Relaxed structures: Al0.0625Ga0.9375Sb/In0.5Al0.5Sb on In0.375Al0.625Sb(001)

Each layer is strained to the substrate's lattice, and an alloy is one quasirandom cell.

Bulk Al0.0625Ga0.9375Sb, strained in its (001) plane (Al0.0625Ga0.9375Sb), relaxed in r2SCAN+rVV10:
{"group": "Pmm2", "cell": {"a": 8.91, "b": 8.91, "c": 11.889}, "sites": [["Al", "1a", 0, 0, 0.0624], ["Ga", "1a", 0, 0, 0.5626], ["Ga", "1b", 0, 0.5, 0.0626], ["Ga", "1b", 0, 0.5, 0.5625], ["Ga", "1c", 0.5, 0, 0.0625], ["Ga", "1c", 0.5, 0, 0.5626], ["Ga", "1d", 0.5, 0.5, 0.0626], ["Ga", "1d", 0.5, 0.5, 0.5625], ["Ga", "4i", 0.2502, 0.2505, 0.8122], ["Ga", "4i", 0.2504, 0.2502, 0.3128], ["Sb", "2e", 0.25, 0, 0.6876], ["Sb", "2e", 0.2512, 0, 0.188], ["Sb", "2f", 0.2501, 0.5, 0.1875], ["Sb", "2f", 0.2503, 0.5, 0.6871], ["Sb", "2g", 0, 0.25, 0.4375], ["Sb", "2g", 0, 0.2513, 0.9369], ["Sb", "2h", 0.5, 0.2501, 0.9375], ["Sb", "2h", 0.5, 0.2503, 0.4379]]}

A superlattice of the two layers (14 Al, 22 Ga, 12 In and 48 Sb atoms), relaxed in r2SCAN:
96
Lattice="8.9095 0 0 0 8.9095 0 0 0 36.9612" pbc="T T T"
Ga 4.468 4.473 0.745
Ga 8.899 4.47 0.711
Ga 4.468 8.897 0.717
Al 8.9 8.896 0.695
Sb 2.221 4.474 2.199
Sb 6.691 4.458 2.227
Sb 2.232 8.893 2.189
Sb 6.681 8.908 2.215
Ga 2.228 2.227 3.672
Ga 6.684 2.226 3.7
Ga 2.228 6.685 3.701
Ga 6.684 6.685 3.706
Sb 0.007 2.225 5.176
Sb 4.45 2.228 5.174
Sb 0.002 6.685 5.188
Sb 4.455 6.682 5.185
Ga 0.003 0.002 6.668
Ga 4.453 0.002 6.667
Ga 0.003 4.453 6.665
Ga 4.453 4.453 6.663
Sb 6.684 0.001 8.15
Sb 6.68 4.453 8.147
Sb 2.227 0 8.153
Sb 2.23 4.454 8.15
Ga 2.228 2.229 9.634
Ga 6.682 2.229 9.634
Ga 2.228 6.68 9.634
Ga 6.682 6.68 9.634
Sb 0.001 2.234 11.121
Sb 4.454 2.22 11.115
Sb 0.002 6.674 11.124
Sb 4.453 6.687 11.12
Al 0.002 0.002 12.619
Ga 4.453 0.002 12.616
Ga 0.002 4.452 12.612
Ga 4.453 4.451 12.585
Sb 2.237 0.007 14.117
Sb 6.673 0.003 14.105
Sb 2.244 4.448 14.084
Sb 6.666 4.452 14.071
Ga 2.247 2.241 15.604
Ga 6.663 2.241 15.578
Ga 2.246 6.669 15.574
Ga 6.664 6.668 15.565
Sb 8.893 2.301 17.047
Sb 8.907 6.608 17.017
Sb 4.473 2.229 17.115
Sb 4.458 6.679 17.085
Al 4.47 4.467 18.603
Al 8.89 4.469 18.602
Al 4.473 8.896 18.608
In 8.887 8.899 18.65
Sb 2.227 4.456 20.059
Sb 6.678 4.532 20.131
Sb 2.331 0.002 20.173
Sb 6.572 8.832 20.246
In 2.266 2.266 21.81
In 6.647 2.262 21.807
In 2.261 6.647 21.808
Al 6.647 6.647 21.775
Sb 8.807 6.677 23.327
Sb 0 2.226 23.44
Sb 4.558 6.581 23.434
Sb 4.457 2.323 23.549
Al 4.487 4.488 25.081
In 8.875 4.488 25.076
In 4.487 8.873 25.073
In 8.871 8.87 25.073
Sb 2.319 4.553 26.623
Sb 6.586 4.458 26.725
Sb 2.225 8.813 26.721
Sb 6.679 0 26.822
In 2.259 2.258 28.261
Al 6.65 2.258 28.264
Al 2.258 6.651 28.26
Al 6.653 6.654 28.262
Sb 8.908 6.58 29.708
Sb 8.814 2.325 29.808
Sb 4.458 6.678 29.813
Sb 4.552 2.227 29.912
In 8.876 8.876 31.341
Al 4.483 4.483 31.367
Al 8.876 4.487 31.36
Al 4.487 8.877 31.367
Sb 2.224 4.46 32.803
Sb 6.68 4.559 32.914
Sb 2.307 8.908 32.882
Sb 6.6 8.807 32.994
In 2.245 2.254 34.532
In 6.667 2.251 34.533
In 2.243 6.659 34.543
Al 6.667 6.659 34.574
Sb 8.835 6.671 36.144
Sb 0.001 2.24 36.208
Sb 4.457 2.246 36.247
Sb 4.529 6.666 36.182
